Relaxed crystal structures

Cu8Mg16In7WSe32 (P1), relaxed in r2SCAN+rVV10:
{"group": "P1", "cell": {"a": 12.872, "b": 12.852, "c": 12.872, "alpha": 80.43, "beta": 67.93, "gamma": 117.25}, "sites": [["Cu", "1a", 0.4987, 0.7494, 0.7499], ["Cu", "1a", 0.7414, 0.3709, 0.8814], ["Cu", "1a", 0.9938, 0.9957, 1.0043], ["Cu", "1a", 0.2438, 0.62, 0.1331], ["Cu", "1a", 0.4935, 0.2469, 0.2533], ["Cu", "1a", 0.7452, 0.8703, 0.3781], ["Cu", "1a", 0.9931, 0.4947, 0.5053], ["Cu", "1a", 0.2427, 0.1194, 0.6314], ["Mg", "1a", 0.153, 0.3687, 0.9612], ["Mg", "1a", 0.401, 0.2501, 0.8377], ["Mg", "1a", 0.4044, 0.9941, 0.0874], ["Mg", "1a", 0.6462, 0.8654, 0.9604], ["Mg", "1a", 0.6529, 0.6175, 0.2092], ["Mg", "1a", 0.8977, 0.4961, 0.0862], ["Mg", "1a", 0.905, 0.2433, 0.3371], ["Mg", "1a", 0.1538, 0.1264, 0.2086], ["Mg", "1a", 0.1549, 0.87, 0.4624], ["Mg", "1a", 0.3977, 0.7458, 0.3359], ["Mg", "1a", 0.4051, 0.4934, 0.5873], ["Mg", "1a", 0.6472, 0.3715, 0.4615], ["Mg", "1a", 0.6541, 0.1202, 0.7125], ["Mg", "1a", 0.8988, -0.0033, 0.5841], ["Mg", "1a", 0.899, 0.7405, 0.8402], ["Mg", "1a", 0.1477, 0.6219, 0.71], ["W", "1a", 0.4595, 0.4944, 0.9985], ["In", "1a", 0.725, 0.1177, 0.1254], ["In", "1a", 0.9732, 0.7442, 0.2532], ["In", "1a", 0.2297, 0.3699, 0.3715], ["In", "1a", 0.4752, 0.9957, 0.5002], ["In", "1a", 0.7225, 0.6165, 0.6323], ["In", "1a", 0.9744, 0.2439, 0.7496], ["In", "1a", 0.2237, 0.8691, 0.8772], ["Se", "1a", 0.1722, 0.1828, 1.0032], ["Se", "1a", 0.3361, 0.5767, 0.9556], ["Se", "1a", 0.1733, 0.4348, 0.7518], ["Se", "1a", 0.5937, 0.432, 0.8533], ["Se", "1a", 0.423, 0.8072, 0.1279], ["Se", "1a", 0.5875, 0.1961, 0.0838], ["Se", "1a", 0.4229, 0.0606, 0.8784], ["Se", "1a", 0.8488, 0.0513, 0.9628], ["Se", "1a", 0.6717, 0.4313, 0.2539], ["Se", "1a", 0.8364, 0.8207, 0.2064], ["Se", "1a", 0.657, 0.6675, 1.0032], ["Se", "1a", 0.0993, 0.6786, 0.091], ["Se", "1a", 0.9246, 0.0569, 0.376], ["Se", "1a", 0.0875, 0.4454, 0.3343], ["Se", "1a", 0.9232, 0.3091, 0.1279], ["Se", "1a", 0.3634, 0.3167, 0.199], ["Se", "1a", 0.1717, 0.682, 0.5027], ["Se", "1a", 0.3379, 0.0739, 0.4574], ["Se", "1a", 0.1736, 0.9358, 0.253], ["Se", "1a", 0.5999, 0.9283, 0.3396], ["Se", "1a", 0.4212, 0.3052, 0.6313], ["Se", "1a", 0.5891, 0.6965, 0.5822], ["Se", "1a", 0.4244, 0.56, 0.3779], ["Se", "1a", 0.8482, 0.5532, 0.4668], ["Se", "1a", 0.6732, 0.9334, 0.7524], ["Se", "1a", 0.8361, 0.3227, 0.7095], ["Se", "1a", 0.6743, 0.1854, 0.5024], ["Se", "1a", 0.1014, 0.1795, 0.5869], ["Se", "1a", 0.9217, 0.5563, 0.8789], ["Se", "1a", 0.0846, 0.9446, 0.8342], ["Se", "1a", 0.9237, 0.81, 0.6288], ["Se", "1a", 0.3498, 0.8047, 0.7138]]}

Cu8Mg16PtIn7Se32 (P1), relaxed in r2SCAN+rVV10:
{"group": "P1", "cell": {"a": 12.855, "b": 12.848, "c": 12.859, "alpha": 80.22, "beta": 67.88, "gamma": 116.97}, "sites": [["Cu", "1a", 0.4987, 0.7494, 0.7499], ["Cu", "1a", 0.7469, 0.3771, 0.8708], ["Cu", "1a", 0.9977, 0.9988, 0.9978], ["Cu", "1a", 0.2518, 0.6262, 0.1202], ["Cu", "1a", 0.4957, 0.2518, 0.2472], ["Cu", "1a", 0.7504, 0.8735, 0.373], ["Cu", "1a", 1.0015, 0.5005, 0.4952], ["Cu", "1a", 0.2473, 0.1241, 0.6246], ["Mg", "1a", 0.1684, 0.378, 0.9554], ["Mg", "1a", 0.4059, 0.2552, 0.8308], ["Mg", "1a", 0.4125, 1.0008, 0.0795], ["Mg", "1a", 0.6509, 0.8681, 0.9535], ["Mg", "1a", 0.6595, 0.6225, 0.2001], ["Mg", "1a", 0.9033, 0.4998, 0.0783], ["Mg", "1a", 0.9129, 0.2491, 0.3296], ["Mg", "1a", 0.1596, 0.1317, 0.2005], ["Mg", "1a", 0.1618, 0.8749, 0.4543], ["Mg", "1a", 0.4048, 0.7508, 0.3279], ["Mg", "1a", 0.4121, 0.4987, 0.5809], ["Mg", "1a", 0.6536, 0.3772, 0.4542], ["Mg", "1a", 0.6613, 0.1257, 0.7055], ["Mg", "1a", 0.9048, 0.0015, 0.5772], ["Mg", "1a", 0.9032, 0.7446, 0.8342], ["Mg", "1a", 0.154, 0.6258, 0.703], ["Pt", "1a", 0.4737, 0.4942, 0.9928], ["In", "1a", 0.7347, 0.1253, 0.118], ["In", "1a", 0.9818, 0.7504, 0.2447], ["In", "1a", 0.2389, 0.3754, 0.3641], ["In", "1a", 0.4838, 1.0016, 0.4929], ["In", "1a", 0.7311, 0.6214, 0.6256], ["In", "1a", 0.9829, 0.2503, 0.7447], ["In", "1a", 0.2317, 0.8756, 0.8693], ["Se", "1a", 0.1747, 0.1835, 0.996], ["Se", "1a", 0.3522, 0.5802, 0.9521], ["Se", "1a", 0.1807, 0.4397, 0.7474], ["Se", "1a", 0.6021, 0.4346, 0.8401], ["Se", "1a", 0.4278, 0.812, 0.1208], ["Se", "1a", 0.5954, 0.2022, 0.0763], ["Se", "1a", 0.4295, 0.0657, 0.8706], ["Se", "1a", 0.8525, 0.0547, 0.9566], ["Se", "1a", 0.6772, 0.4348, 0.2466], ["Se", "1a", 0.8414, 0.8236, 0.2009], ["Se", "1a", 0.6671, 0.6766, 0.9957], ["Se", "1a", 0.105, 0.6826, 0.0819], ["Se", "1a", 0.9292, 0.0606, 0.3692], ["Se", "1a", 0.0973, 0.4513, 0.3245], ["Se", "1a", 0.933, 0.3153, 0.1193], ["Se", "1a", 0.3635, 0.3158, 0.1977], ["Se", "1a", 0.1783, 0.6864, 0.4952], ["Se", "1a", 0.3438, 0.0779, 0.4511], ["Se", "1a", 0.1805, 0.941, 0.2447], ["Se", "1a", 0.6063, 0.9332, 0.3322], ["Se", "1a", 0.4263, 0.309, 0.6235], ["Se", "1a", 0.5948, 0.7002, 0.5784], ["Se", "1a", 0.4314, 0.565, 0.3714], ["Se", "1a", 0.8556, 0.5586, 0.4575], ["Se", "1a", 0.6783, 0.9377, 0.7446], ["Se", "1a", 0.845, 0.3284, 0.7003], ["Se", "1a", 0.6815, 0.191, 0.4949], ["Se", "1a", 0.1056, 0.1842, 0.5815], ["Se", "1a", 0.9275, 0.5603, 0.8708], ["Se", "1a", 0.0905, 0.9484, 0.827], ["Se", "1a", 0.9313, 0.8155, 0.6207], ["Se", "1a", 0.3553, 0.8085, 0.7071]]}

AgCu8Mg16In7Se32 (P1), relaxed in r2SCAN+rVV10:
{"group": "P1", "cell": {"a": 12.951, "b": 12.905, "c": 12.831, "alpha": 80.3, "beta": 67.42, "gamma": 116.91}, "sites": [["Cu", "1a", 0.4987, 0.7494, 0.7499], ["Cu", "1a", 0.7484, 0.378, 0.868], ["Cu", "1a", 0.9989, 0.9997, 0.9971], ["Cu", "1a", 0.252, 0.6271, 0.1181], ["Cu", "1a", 0.4958, 0.2527, 0.2458], ["Cu", "1a", 0.7486, 0.8734, 0.3747], ["Cu", "1a", 1.0017, 0.5009, 0.4933], ["Cu", "1a", 0.2483, 0.1244, 0.6216], ["Mg", "1a", 0.1634, 0.3769, 0.954], ["Mg", "1a", 0.4051, 0.2555, 0.8279], ["Mg", "1a", 0.412, 1.0016, 0.078], ["Mg", "1a", 0.6529, 0.8689, 0.9531], ["Mg", "1a", 0.6617, 0.6261, 0.1972], ["Mg", "1a", 0.902, 0.5009, 0.0765], ["Mg", "1a", 0.912, 0.2505, 0.3284], ["Mg", "1a", 0.1561, 0.131, 0.2015], ["Mg", "1a", 0.1607, 0.875, 0.4529], ["Mg", "1a", 0.4035, 0.7502, 0.3256], ["Mg", "1a", 0.4113, 0.4992, 0.579], ["Mg", "1a", 0.6534, 0.3784, 0.4524], ["Mg", "1a", 0.6607, 0.1255, 0.7044], ["Mg", "1a", 0.9028, 0.0003, 0.5774], ["Mg", "1a", 0.9041, 0.7474, 0.8339], ["Mg", "1a", 0.1538, 0.6266, 0.7015], ["Ag", "1a", 0.476, 0.4987, 0.9909], ["In", "1a", 0.7341, 0.1258, 0.1175], ["In", "1a", 0.9829, 0.7523, 0.2435], ["In", "1a", 0.2405, 0.3746, 0.3621], ["In", "1a", 0.4845, 1.0023, 0.4923], ["In", "1a", 0.7308, 0.6196, 0.6267], ["In", "1a", 0.9845, 0.2505, 0.7426], ["In", "1a", 0.2336, 0.876, 0.8682], ["Se", "1a", 0.173, 0.1844, 0.9949], ["Se", "1a", 0.339, 0.5769, 0.9496], ["Se", "1a", 0.1792, 0.4404, 0.7439], ["Se", "1a", 0.6029, 0.4285, 0.8327], ["Se", "1a", 0.4263, 0.8128, 0.1179], ["Se", "1a", 0.5958, 0.2019, 0.0748], ["Se", "1a", 0.4285, 0.0663, 0.8688], ["Se", "1a", 0.8529, 0.0563, 0.9559], ["Se", "1a", 0.6749, 0.4357, 0.2451], ["Se", "1a", 0.8416, 0.8245, 0.2025], ["Se", "1a", 0.678, 0.6885, 0.9939], ["Se", "1a", 0.102, 0.6825, 0.0819], ["Se", "1a", 0.9244, 0.0605, 0.3697], ["Se", "1a", 0.0986, 0.4509, 0.3228], ["Se", "1a", 0.9286, 0.3152, 0.1194], ["Se", "1a", 0.3544, 0.3054, 0.2047], ["Se", "1a", 0.1763, 0.6865, 0.4931], ["Se", "1a", 0.3446, 0.076, 0.4498], ["Se", "1a", 0.1795, 0.942, 0.2429], ["Se", "1a", 0.6034, 0.9313, 0.3317], ["Se", "1a", 0.4239, 0.3094, 0.6203], ["Se", "1a", 0.5941, 0.698, 0.5791], ["Se", "1a", 0.4302, 0.5654, 0.3693], ["Se", "1a", 0.8552, 0.5586, 0.4552], ["Se", "1a", 0.6756, 0.9371, 0.7444], ["Se", "1a", 0.8467, 0.3265, 0.6982], ["Se", "1a", 0.6801, 0.1922, 0.4937], ["Se", "1a", 0.1036, 0.1817, 0.5809], ["Se", "1a", 0.9264, 0.5615, 0.868], ["Se", "1a", 0.0939, 0.9495, 0.8256], ["Se", "1a", 0.93, 0.8154, 0.6192], ["Se", "1a", 0.355, 0.8084, 0.705]]}

Cu8Mg16In7TaSe32 (P1), relaxed in r2SCAN+rVV10:
{"group": "P1", "cell": {"a": 12.847, "b": 12.853, "c": 12.897, "alpha": 80.17, "beta": 68.03, "gamma": 116.94}, "sites": [["Cu", "1a", 0.4987, 0.7494, 0.7499], ["Cu", "1a", 0.7451, 0.3762, 0.875], ["Cu", "1a", 0.9973, 1, 0.9992], ["Cu", "1a", 0.2488, 0.6237, 0.1249], ["Cu", "1a", 0.4961, 0.2511, 0.2488], ["Cu", "1a", 0.7487, 0.8758, 0.3734], ["Cu", "1a", 0.9974, 0.5005, 0.4999], ["Cu", "1a", 0.2473, 0.1254, 0.6251], ["Mg", "1a", 0.159, 0.3752, 0.957], ["Mg", "1a", 0.401, 0.2516, 0.8305], ["Mg", "1a", 0.4095, 1.0002, 0.0817], ["Mg", "1a", 0.6505, 0.8757, 0.9551], ["Mg", "1a", 0.6582, 0.6252, 0.2063], ["Mg", "1a", 0.9007, 0.5017, 0.0798], ["Mg", "1a", 0.9097, 0.2505, 0.3319], ["Mg", "1a", 0.1518, 0.1267, 0.2045], ["Mg", "1a", 0.1597, 0.8759, 0.4567], ["Mg", "1a", 0.4012, 0.7516, 0.3303], ["Mg", "1a", 0.4096, 0.5006, 0.5823], ["Mg", "1a", 0.651, 0.3768, 0.4544], ["Mg", "1a", 0.6593, 0.126, 0.7068], ["Mg", "1a", 0.9013, 0.002, 0.58], ["Mg", "1a", 0.9076, 0.75, 0.832], ["Mg", "1a", 0.1506, 0.6267, 0.7054], ["Ta", "1a", 0.4786, 0.4971, 0.9965], ["In", "1a", 0.7294, 0.1252, 0.1211], ["In", "1a", 0.9805, 0.7494, 0.2453], ["In", "1a", 0.2302, 0.3743, 0.3715], ["In", "1a", 0.4797, 0.9999, 0.4961], ["In", "1a", 0.7303, 0.6247, 0.6209], ["In", "1a", 0.9786, 0.25, 0.7468], ["In", "1a", 0.2297, 0.8743, 0.8712], ["Se", "1a", 0.1748, 0.1865, 0.9978], ["Se", "1a", 0.3464, 0.5746, 0.9541], ["Se", "1a", 0.1775, 0.4403, 0.748], ["Se", "1a", 0.5979, 0.4349, 0.8387], ["Se", "1a", 0.425, 0.8112, 0.123], ["Se", "1a", 0.5912, 0.2024, 0.078], ["Se", "1a", 0.4274, 0.065, 0.8727], ["Se", "1a", 0.852, 0.0576, 0.9595], ["Se", "1a", 0.6743, 0.4366, 0.2473], ["Se", "1a", 0.8421, 0.8268, 0.2022], ["Se", "1a", 0.6702, 0.6832, 0.9976], ["Se", "1a", 0.1041, 0.6823, 0.0835], ["Se", "1a", 0.9259, 0.0618, 0.3724], ["Se", "1a", 0.0917, 0.4521, 0.3287], ["Se", "1a", 0.9279, 0.3155, 0.1226], ["Se", "1a", 0.3555, 0.3133, 0.2026], ["Se", "1a", 0.1753, 0.6869, 0.4979], ["Se", "1a", 0.342, 0.0783, 0.4527], ["Se", "1a", 0.1779, 0.94, 0.2473], ["Se", "1a", 0.6033, 0.9338, 0.3338], ["Se", "1a", 0.4253, 0.3116, 0.6232], ["Se", "1a", 0.5925, 0.7031, 0.5772], ["Se", "1a", 0.4278, 0.5654, 0.3733], ["Se", "1a", 0.8534, 0.5582, 0.4581], ["Se", "1a", 0.675, 0.9369, 0.7478], ["Se", "1a", 0.8407, 0.3282, 0.7037], ["Se", "1a", 0.6778, 0.1903, 0.4974], ["Se", "1a", 0.102, 0.1831, 0.5856], ["Se", "1a", 0.9241, 0.5616, 0.8728], ["Se", "1a", 0.0911, 0.9515, 0.8283], ["Se", "1a", 0.9284, 0.816, 0.622], ["Se", "1a", 0.3533, 0.8077, 0.7093]]}

Cu8Mg16In7MoSe32 (P1), relaxed in r2SCAN+rVV10:
{"group": "P1", "cell": {"a": 12.858, "b": 12.853, "c": 12.886, "alpha": 81.04, "beta": 67.61, "gamma": 117.47}, "sites": [["Cu", "1a", 0.4987, 0.7494, 0.7499], ["Cu", "1a", 0.7354, 0.3605, 0.8905], ["Cu", "1a", 0.9933, 0.991, 1.0138], ["Cu", "1a", 0.246, 0.601, 0.134], ["Cu", "1a", 0.4912, 0.2324, 0.2653], ["Cu", "1a", 0.7404, 0.857, 0.3847], ["Cu", "1a", 0.9886, 0.4835, 0.512], ["Cu", "1a", 0.2354, 0.106, 0.6429], ["Mg", "1a", 0.1517, 0.3658, 0.9691], ["Mg", "1a", 0.3947, 0.2378, 0.8471], ["Mg", "1a", 0.3984, 0.9815, 0.0974], ["Mg", "1a", 0.6383, 0.853, 0.9706], ["Mg", "1a", 0.6465, 0.6061, 0.2171], ["Mg", "1a", 0.8925, 0.4847, 0.0957], ["Mg", "1a", 0.9002, 0.2319, 0.3464], ["Mg", "1a", 0.1456, 0.111, 0.223], ["Mg", "1a", 0.1481, 0.8575, 0.4728], ["Mg", "1a", 0.3918, 0.7339, 0.3447], ["Mg", "1a", 0.3982, 0.4818, 0.5981], ["Mg", "1a", 0.6402, 0.3595, 0.4717], ["Mg", "1a", 0.648, 0.1109, 0.7217], ["Mg", "1a", 0.8931, -0.0146, 0.5936], ["Mg", "1a", 0.888, 0.7283, 0.8532], ["Mg", "1a", 0.1397, 0.6098, 0.7195], ["Mo", "1a", 0.4435, 0.4675, 1.018], ["In", "1a", 0.7203, 0.1064, 0.1349], ["In", "1a", 0.9677, 0.7296, 0.2618], ["In", "1a", 0.2242, 0.3569, 0.3836], ["In", "1a", 0.47, 0.9841, 0.5093], ["In", "1a", 0.7157, 0.6055, 0.6424], ["In", "1a", 0.9664, 0.2314, 0.7608], ["In", "1a", 0.2163, 0.8561, 0.8878], ["Se", "1a", 0.1708, 0.1798, 1.0159], ["Se", "1a", 0.3469, 0.5735, 0.9501], ["Se", "1a", 0.1656, 0.4236, 0.7626], ["Se", "1a", 0.5886, 0.4206, 0.8606], ["Se", "1a", 0.4144, 0.7935, 0.1386], ["Se", "1a", 0.5838, 0.1847, 0.0922], ["Se", "1a", 0.4153, 0.0484, 0.8898], ["Se", "1a", 0.8443, 0.0398, 0.9719], ["Se", "1a", 0.6668, 0.4214, 0.2643], ["Se", "1a", 0.8349, 0.8099, 0.212], ["Se", "1a", 0.6433, 0.6531, 1.0154], ["Se", "1a", 0.0977, 0.6659, 0.0983], ["Se", "1a", 0.9157, 0.0437, 0.3876], ["Se", "1a", 0.0862, 0.4346, 0.3406], ["Se", "1a", 0.918, 0.2985, 0.1382], ["Se", "1a", 0.3529, 0.2933, 0.221], ["Se", "1a", 0.1655, 0.6705, 0.5124], ["Se", "1a", 0.3322, 0.0609, 0.4684], ["Se", "1a", 0.1662, 0.9217, 0.264], ["Se", "1a", 0.5956, 0.9173, 0.3473], ["Se", "1a", 0.4137, 0.2937, 0.6423], ["Se", "1a", 0.5853, 0.6866, 0.589], ["Se", "1a", 0.4189, 0.549, 0.389], ["Se", "1a", 0.8427, 0.5419, 0.4758], ["Se", "1a", 0.6696, 0.9267, 0.762], ["Se", "1a", 0.8323, 0.3136, 0.7172], ["Se", "1a", 0.6688, 0.1748, 0.5121], ["Se", "1a", 0.0954, 0.1679, 0.598], ["Se", "1a", 0.9147, 0.5466, 0.89], ["Se", "1a", 0.0781, 0.9332, 0.8459], ["Se", "1a", 0.9168, 0.7987, 0.6406], ["Se", "1a", 0.3435, 0.7946, 0.7209]]}

Cu8Mg16PdIn7Se32 (P1), relaxed in r2SCAN+rVV10:
{"group": "P1", "cell": {"a": 12.866, "b": 12.858, "c": 12.861, "alpha": 80.46, "beta": 67.68, "gamma": 117.03}, "sites": [["Cu", "1a", 0.4987, 0.7494, 0.7499], ["Cu", "1a", 0.7429, 0.3753, 0.8735], ["Cu", "1a", 0.9963, 0.9972, 1.0019], ["Cu", "1a", 0.252, 0.6219, 0.1198], ["Cu", "1a", 0.4932, 0.2471, 0.2528], ["Cu", "1a", 0.7486, 0.8709, 0.3753], ["Cu", "1a", 0.9992, 0.497, 0.4981], ["Cu", "1a", 0.2437, 0.1202, 0.6296], ["Mg", "1a", 0.1664, 0.3766, 0.9587], ["Mg", "1a", 0.4033, 0.2529, 0.8347], ["Mg", "1a", 0.4094, 0.9978, 0.0835], ["Mg", "1a", 0.6474, 0.8645, 0.9576], ["Mg", "1a", 0.6559, 0.6189, 0.2032], ["Mg", "1a", 0.9003, 0.4966, 0.082], ["Mg", "1a", 0.9104, 0.2466, 0.3332], ["Mg", "1a", 0.156, 0.128, 0.2061], ["Mg", "1a", 0.1585, 0.8714, 0.4584], ["Mg", "1a", 0.4014, 0.7473, 0.3312], ["Mg", "1a", 0.4085, 0.4953, 0.5848], ["Mg", "1a", 0.6502, 0.3738, 0.4584], ["Mg", "1a", 0.6582, 0.1232, 0.7093], ["Mg", "1a", 0.9018, -0.0017, 0.5812], ["Mg", "1a", 0.8984, 0.7407, 0.8391], ["Mg", "1a", 0.1507, 0.6227, 0.7067], ["Pd", "1a", 0.4674, 0.4881, 1.0032], ["In", "1a", 0.732, 0.1225, 0.1217], ["In", "1a", 0.9792, 0.7464, 0.2485], ["In", "1a", 0.2358, 0.3712, 0.369], ["In", "1a", 0.4813, 0.9982, 0.4971], ["In", "1a", 0.7281, 0.618, 0.6298], ["In", "1a", 0.9794, 0.2469, 0.7494], ["In", "1a", 0.229, 0.8722, 0.8735], ["Se", "1a", 0.172, 0.1818, 1.0011], ["Se", "1a", 0.3532, 0.5794, 0.9499], ["Se", "1a", 0.177, 0.4368, 0.7515], ["Se", "1a", 0.5988, 0.4326, 0.8429], ["Se", "1a", 0.4238, 0.8087, 0.1246], ["Se", "1a", 0.5932, 0.1994, 0.0798], ["Se", "1a", 0.426, 0.063, 0.875], ["Se", "1a", 0.8497, 0.0516, 0.9605], ["Se", "1a", 0.6742, 0.4318, 0.251], ["Se", "1a", 0.8394, 0.8201, 0.2039], ["Se", "1a", 0.6636, 0.6743, 1.0001], ["Se", "1a", 0.1028, 0.6791, 0.0853], ["Se", "1a", 0.9248, 0.0572, 0.3739], ["Se", "1a", 0.0963, 0.4488, 0.3267], ["Se", "1a", 0.9299, 0.3125, 0.1234], ["Se", "1a", 0.3569, 0.3065, 0.2085], ["Se", "1a", 0.1748, 0.6831, 0.4991], ["Se", "1a", 0.3408, 0.0733, 0.4565], ["Se", "1a", 0.1767, 0.9372, 0.2492], ["Se", "1a", 0.6033, 0.9301, 0.3352], ["Se", "1a", 0.4223, 0.3057, 0.628], ["Se", "1a", 0.5933, 0.6974, 0.5801], ["Se", "1a", 0.4281, 0.5619, 0.3757], ["Se", "1a", 0.8528, 0.5553, 0.4611], ["Se", "1a", 0.6755, 0.9359, 0.7485], ["Se", "1a", 0.8428, 0.3257, 0.7038], ["Se", "1a", 0.6785, 0.1883, 0.4989], ["Se", "1a", 0.1018, 0.1805, 0.5866], ["Se", "1a", 0.924, 0.5573, 0.8748], ["Se", "1a", 0.0872, 0.9445, 0.8318], ["Se", "1a", 0.928, 0.8125, 0.6249], ["Se", "1a", 0.3524, 0.8056, 0.7102]]}
